Relaxed surfaces of ScWN (P4/nmm)

Miller indices refer to the conventional cell with roughly a = 3.2 Å, c = 8.0 Å. A slab's termination, or an adsorbate's site, needn't be the most stable one. Unless it was free, the lattice is the bulk crystal's, which may come from another functional.

A (001) slab (4 N, 4 Sc and 4 W atoms), relaxed in r2SCAN:
12
Lattice="3.2536 0 0 0 3.2536 0 0 0 27.7777" pbc="T T F"
N 0.813 0.813 7.461
Sc 2.44 2.44 7.537
W 0.813 0.813 9.528
W 2.44 2.44 10.735
Sc 0.813 0.813 12.802
N 2.44 2.44 12.799
N 0.813 0.813 14.979
Sc 2.44 2.44 14.975
W 0.813 0.813 17.043
W 2.44 2.44 18.249
Sc 0.813 0.813 20.241
N 2.44 2.44 20.316
